Relaxed surfaces of CdLa2O4 (Fd-3m)

Miller indices refer to the conventional cell with roughly a = 10.0 Å. A slab's termination, or an adsorbate's site, needn't be the most stable one. Unless it was free, the lattice is the bulk crystal's, which may come from another functional.

A (100) slab (12 Cd, 24 La and 48 O atoms), relaxed in r2SCAN with the first 30 atoms held:
84
Lattice="7.1102 0 0 0 14.2204 0 0 0 30.723" pbc="T T F"
Cd 3.555 5.333 12.848
Cd 3.555 12.443 12.848
O 1.659 1.778 14.021
O 5.451 1.778 14.021
O 1.659 8.888 14.021
O 5.451 8.888 14.021
La 0 0 14.105
La 0 3.555 14.105
La 0 7.11 14.105
La 0 10.665 14.105
O 1.659 5.333 14.188
O 5.451 5.333 14.188
O 1.659 12.443 14.188
O 5.451 12.443 14.188
Cd 3.555 1.778 15.362
Cd 3.555 8.888 15.362
O 0 3.674 16.535
O 0 6.992 16.535
O 0 10.784 16.535
O 0 14.102 16.535
La 1.778 5.333 16.618
La 5.333 5.333 16.618
La 1.778 12.443 16.618
La 5.333 12.443 16.618
O 3.555 3.674 16.702
O 3.555 6.992 16.702
O 3.555 10.784 16.702
O 3.555 14.102 16.702
Cd 0 1.778 17.875
Cd 0 8.888 17.875
Cd 0 1.808 8.945
O 1.996 1.788 9.106
O 5.115 1.788 9.106
La 3.555 3.752 9.137
La 3.555 7.09 9.055
La 3.555 10.705 9.071
La 3.555 14.042 9.126
O 1.917 5.292 9.193
O 5.193 5.292 9.193
O 1.92 12.503 9.205
O 5.19 12.503 9.205
O 2.157 8.895 9.275
O 4.953 8.895 9.275
Cd 0 5.493 10.253
Cd 0 12.31 10.272
O 3.555 7.163 11.446
O 3.555 0.093 11.474
O 3.555 3.459 11.475
O 3.555 10.616 11.458
O 0 3.287 11.646
La 1.792 8.887 11.553
La 5.318 8.887 11.553
O 0 0.25 11.662
La 1.831 1.775 11.675
La 5.279 1.775 11.675
O 0 7.251 11.703
O 0 10.532 11.712
La 3.555 0.098 19.047
O 1.929 5.33 19.024
O 5.181 5.33 19.024
La 3.555 10.565 19.04
O 2.015 12.445 19.062
O 5.095 12.445 19.062
O 1.847 1.766 19.237
O 5.263 1.766 19.237
La 3.555 3.575 19.176
La 3.555 7.095 19.168
O 1.848 8.899 19.241
O 5.262 8.899 19.241
Cd 0 5.333 20.389
Cd 0 12.441 20.391
O 3.555 3.034 21.417
O 3.555 7.628 21.414
O 0 0.121 21.488
O 0 3.397 21.484
O 0 7.265 21.485
O 0 10.543 21.488
O 3.555 0.189 21.633
La 1.652 1.802 21.616
La 5.458 1.802 21.616
La 1.653 8.861 21.616
La 5.457 8.861 21.616
O 3.555 10.474 21.633
Cd 3.555 12.441 21.798

A (100) slab (6 Cd, 12 La and 24 O atoms), relaxed in r2SCAN with the first 14 atoms held:
42
Lattice="7.1102 0 0 0 7.1102 0 0 0 29.5499" pbc="T T F"
O 3.674 3.555 12.848
O 6.992 3.555 12.848
La 5.333 1.778 12.931
La 5.333 5.333 12.931
O 3.674 0 13.015
O 6.992 0 13.015
Cd 1.778 3.555 14.188
La 0 0 15.445
La 3.555 0 15.445
O 5.333 1.659 15.362
O 5.333 5.451 15.362
O 1.778 1.659 15.529
O 1.778 5.451 15.529
Cd 5.333 3.555 16.702
La 1.778 1.697 7.875
La 1.778 5.413 7.875
O 0.387 3.555 8.083
O 3.168 3.555 8.083
O 0.166 0 8.15
O 3.389 0 8.15
Cd 5.333 0 9.147
O 1.778 1.888 10.306
La 3.56 3.555 10.325
La 7.106 3.555 10.325
O 1.778 5.223 10.306
O 5.333 1.914 10.619
O 5.333 5.196 10.619
Cd 1.778 0 11.424
La 1.778 1.843 17.836
La 1.778 5.268 17.836
O 0.251 0 18.098
O 3.304 0 18.098
O 0.085 3.555 18.149
O 3.47 3.555 18.149
Cd 5.333 0 19.291
O 5.333 1.945 20.432
O 1.778 2.03 20.441
O 1.778 5.08 20.441
O 5.333 5.165 20.432
La 3.675 3.555 20.464
La 6.99 3.555 20.464
Cd 1.778 0 20.551

A (311) slab (8 Cd, 16 La and 32 O atoms), relaxed in r2SCAN with the first 22 atoms held:
56
Lattice="7.1102 0 0 -3.5551 11.791 0 0 0 27.7672" pbc="T T F"
La 1.778 2.68 11.686
La 0 8.575 11.686
La 3.555 8.575 11.686
Cd 5.333 0.536 12.065
O -1.778 10.112 12.317
O 0.119 4.252 12.519
O 3.437 4.252 12.519
O 1.778 10.04 12.469
La 1.778 5.895 13.201
O 1.778 1.751 13.934
O 0.119 7.539 13.884
O 3.437 7.539 13.884
O 5.333 1.679 14.086
Cd -1.778 11.255 14.338
La 0 3.216 14.717
La 3.555 3.216 14.717
La 1.778 9.111 14.717
Cd -1.778 6.967 15.096
O 1.778 4.752 15.349
O 5.333 4.681 15.501
O 0.119 10.683 15.551
O 3.437 10.683 15.551
O 3.515 6.538 7.989
O 5.345 0.692 8.171
O 1.776 0.929 8.294
La -2.028 7.801 8.527
La 3.641 2.224 8.635
La -0.087 2.223 8.7
Cd 1.755 10.511 8.97
O -0.145 9.54 9.429
O 3.717 9.538 9.403
O 1.797 3.63 9.455
O 5.312 3.644 9.472
Cd 2.406 5.675 9.526
La -1.745 11.271 10.1
O -1.816 7.139 10.697
O 0.1 1.118 10.786
O 3.469 1.13 10.765
O 1.796 7.069 11.086
Cd 5.358 4.712 11.381
La 5.332 0.484 16.28
O -0.196 2.302 16.883
O 3.751 2.303 16.881
O -1.777 7.996 17.002
O 1.778 8.268 16.985
Cd 1.777 1.518 17.299
Cd 1.778 6.017 17.336
La 5.333 3.932 17.771
O -1.776 11.328 17.827
La -0.113 9.721 17.86
La 3.67 9.722 17.859
O 1.778 11.018 18.176
O -0.145 5.486 18.346
O 3.7 5.484 18.347
La -1.778 6.903 19.12
O -1.777 9.007 19.531

A (310) slab (14 Cd, 28 La and 56 O atoms), relaxed in r2SCAN with the first 42 atoms held:
98
Lattice="10.0554 0 0 0 15.8989 0 0 0 26.1333" pbc="T T F"
O 7.625 4.876 11
O 7.458 12.825 11
O 2.43 4.664 11.106
La 0 4.77 11.053
O 2.598 12.613 11.106
La 5.028 12.719 11.053
O 9.972 7.102 11.742
O 5.111 15.051 11.742
Cd 6.285 3.18 11.848
La 7.542 7.155 11.848
Cd 8.798 11.129 11.848
La 7.542 15.104 11.848
O 5.111 7.208 11.954
O 9.972 15.157 11.954
La 0 1.59 12.643
O 2.43 1.696 12.59
La 5.028 9.539 12.643
O 2.598 9.645 12.59
O 7.625 1.484 12.696
O 7.458 9.433 12.696
O 0.084 3.922 13.332
O 4.944 11.871 13.332
Cd 3.771 0 13.438
La 2.514 3.975 13.438
Cd 1.257 7.949 13.438
La 2.514 11.924 13.438
O 4.944 4.028 13.544
O 0.084 11.977 13.544
La 5.028 6.36 14.233
O 7.458 6.466 14.18
La 0 14.309 14.233
O 7.625 14.415 14.18
O 2.598 6.254 14.286
O 2.43 14.203 14.286
O 9.972 0.742 14.922
O 5.111 8.691 14.922
La 7.542 0.795 15.028
Cd 8.798 4.77 15.028
La 7.542 8.744 15.028
Cd 6.285 12.719 15.028
O 5.111 0.848 15.134
O 9.972 8.797 15.134
O 3.543 1.722 8.091
La 5.036 3.332 8.055
O 7.319 3.331 8.063
O 1.484 9.672 8.091
O 7.764 11.28 8.063
La 10.047 11.281 8.055
La 7.466 5.625 8.662
La 7.617 13.575 8.662
O 5.116 5.451 8.809
O 9.967 13.4 8.809
O 9.713 5.769 8.967
O 5.37 13.719 8.967
Cd 8.235 1.9 9.335
Cd 6.848 9.849 9.335
La 0.272 7.94 9.446
La 4.756 15.889 9.446
O 7.722 7.893 9.533
O 7.361 15.842 9.533
La 2.435 2.169 10.104
O 2.439 7.899 10.15
La 2.593 10.118 10.104
O 2.589 15.848 10.15
O 5.068 2.387 10.229
O 10.015 10.336 10.229
O 0.017 2.414 10.396
Cd 3.804 6.254 10.368
O 5.011 10.364 10.396
Cd 1.223 14.203 10.368
La 5.11 3.242 15.902
O 2.716 3.358 15.864
La 9.973 11.191 15.902
O 2.311 11.307 15.864
O 7.615 3.117 15.952
O 7.468 11.066 15.952
Cd 1.613 1.56 16.414
Cd 3.415 9.51 16.414
La 2.236 5.644 16.535
La 2.792 13.593 16.535
O 4.74 5.631 16.581
O 0.288 13.581 16.581
O 9.982 5.725 16.699
O 5.101 13.675 16.699
O 2.185 7.839 17.247
O 2.842 15.788 17.247
La 5.146 0.023 17.434
O 7.607 0.266 17.376
Cd 5.356 7.484 17.404
La 9.937 7.973 17.434
O 7.477 8.215 17.376
Cd 9.727 15.434 17.404
O 5.734 2.251 17.939
O 9.349 10.2 17.939
O 0.037 1.558 17.992
O 4.991 9.508 17.992
La 8.042 2.485 18.076
La 7.041 10.435 18.076
